Relaxed surfaces of TcMgSc7In23S48 (R3)

Miller indices refer to the conventional cell with roughly a = 13.1 Å, c = 35.3 Å. A slab's termination, or an adsorbate's site, needn't be the most stable one. Unless it was free, the lattice is the bulk crystal's, which may come from another functional.

A (0001) slab (23 In, 1 Mg, 48 S, 7 Sc and 1 Tc atoms, net moment 3 μB), relaxed in r2SCAN with the first 32 atoms held:
80
Lattice="13.1129 0 0 -6.5565 11.3561 0 0 0 25.9374" pbc="T T F"
S -0.966 2.071 11.447
S 5.583 2.164 11.442
S 8.448 3.753 11.442
S 5.639 5.439 11.442
S 5.246 9.484 11.447
S -4.28 11.158 11.447
S 1.972 3.787 11.455
S -1.031 5.481 11.451
S 2.325 7.723 11.451
S -4.262 7.755 11.455
S -1.295 9.509 11.451
S 2.291 11.17 11.455
In 0 0 12.632
In 6.586 0.056 12.627
In 3.312 5.624 12.627
In 9.771 5.676 12.627
In -0.017 3.792 13.341
In 3.281 9.445 13.341
In -3.264 9.475 13.341
Mg 6.556 3.785 13.362
S 11.111 0.036 14.414
S 4.561 0.071 14.377
S 1.032 1.716 14.414
S 7.582 1.73 14.427
S 4.263 3.925 14.427
S 10.771 3.915 14.377
S 1.275 5.716 14.402
S 7.824 5.701 14.427
S -2.244 7.394 14.402
S 4.337 7.371 14.377
S 0.969 9.602 14.402
S 7.526 9.605 14.414
S 4.178 0.097 8.42
S 10.731 0.094 8.421
S 1.272 2.016 8.421
S 10.94 3.57 8.42
S 0.936 5.764 8.436
S -2.033 7.663 8.436
S 4.551 7.689 8.42
S 7.666 9.247 8.421
S 1.097 9.285 8.436
S 7.698 2.114 8.587
S 4.538 3.632 8.587
S 7.433 5.61 8.587
In 0 0 8.813
In -3.262 5.655 8.936
In 3.29 5.704 8.936
In -0.028 11.354 8.936
Sc -0.002 3.79 9.711
Sc -3.273 9.463 9.711
Sc 3.276 9.459 9.711
Tc 6.556 3.785 9.906
In 3.27 1.869 10.139
In 9.859 1.897 10.139
In 0 7.571 10.135
In 6.54 7.59 10.139
Sc 3.286 1.921 15.733
Sc 9.806 1.885 15.733
Sc 6.578 7.55 15.733
Sc 0 7.571 15.717
In 0 0 16.249
In 6.573 0.034 16.224
In 3.299 5.647 16.224
In 9.797 5.676 16.224
In 6.556 3.785 16.925
In 0.001 3.795 17.114
In -3.27 9.458 17.114
In 3.269 9.459 17.114
S 2.232 0.235 17.449
S 5.244 1.825 17.447
S 11.793 1.815 17.449
S 8.911 3.629 17.447
S -1.079 5.917 17.432
S 5.515 5.902 17.447
S 1.971 7.463 17.432
S -0.893 9.332 17.432
S 5.644 9.306 17.449
S 8.782 0.231 17.487
S 2.365 3.635 17.487
S 8.522 7.49 17.487

A (0001) slab (23 In, 1 Mg, 48 S, 7 Sc and 1 Tc atoms, net moment 3 μB), relaxed in r2SCAN with the first 32 atoms held:
80
Lattice="13.1129 0 0 -6.5565 11.3561 0 0 0 25.9493" pbc="T T F"
S 5.539 2.098 11.43
S 8.526 3.748 11.43
S 5.604 5.51 11.43
S -0.974 2.088 11.469
S 1.957 3.835 11.497
S -0.994 5.486 11.455
S -4.214 7.744 11.497
S 2.303 7.752 11.455
S -1.308 9.474 11.455
S 5.235 9.468 11.469
S 2.257 11.133 11.497
S -4.261 11.156 11.469
In 0 0 12.596
In 6.508 0.031 12.573
In 9.832 5.62 12.573
In 3.329 5.705 12.573
In 6.556 3.785 13.318
In 0.004 3.833 13.363
In -3.239 9.436 13.363
In 3.235 9.443 13.363
S 11.108 0.023 14.406
S 4.562 0.052 14.391
S 1.022 1.725 14.406
S 7.588 1.679 14.383
S 4.216 3.945 14.383
S 10.787 3.925 14.391
S 7.865 5.732 14.383
S 4.321 7.379 14.391
S 7.539 9.608 14.406
S 1.197 5.844 14.488
S -2.094 7.398 14.488
S 0.897 9.471 14.488
S 4.184 0.071 8.397
S 7.802 2.012 8.406
S 4.397 3.593 8.406
S 10.96 3.588 8.397
S 0.894 5.764 8.428
S 7.47 5.751 8.406
S -2.011 7.7 8.428
S 4.526 7.698 8.397
S 1.118 9.248 8.428
S 10.778 0.073 8.474
S 1.231 1.986 8.474
S 7.661 9.297 8.474
In -3.268 5.682 8.734
In 3.27 5.685 8.734
In -0.002 11.345 8.734
Mg 0 0 8.944
Sc 0.024 3.74 9.682
Sc 6.556 3.785 9.682
Sc -3.33 9.465 9.682
Sc 3.306 9.507 9.682
In 9.866 1.849 10.036
In 3.225 1.887 10.036
In 6.578 7.62 10.036
In 0 7.571 10.096
Sc 3.266 1.899 15.706
Sc 9.835 1.878 15.706
Tc 0 7.571 15.712
Sc 6.568 7.578 15.706
In 0 0 16.227
In 6.55 0.021 16.2
In 3.299 5.673 16.2
In 9.82 5.662 16.2
In 0.029 3.791 16.974
In -3.288 9.435 16.974
In 3.259 9.486 16.974
In 6.556 3.785 17.127
S -0.996 5.969 17.336
S 1.885 7.509 17.336
S -0.889 9.234 17.336
S 2.244 0.21 17.437
S 8.765 0.239 17.448
S 11.809 1.838 17.437
S 2.381 3.646 17.448
S 8.523 7.471 17.448
S 5.616 9.308 17.437
S 5.235 1.803 17.456
S 8.934 3.632 17.456
S 5.5 5.921 17.456
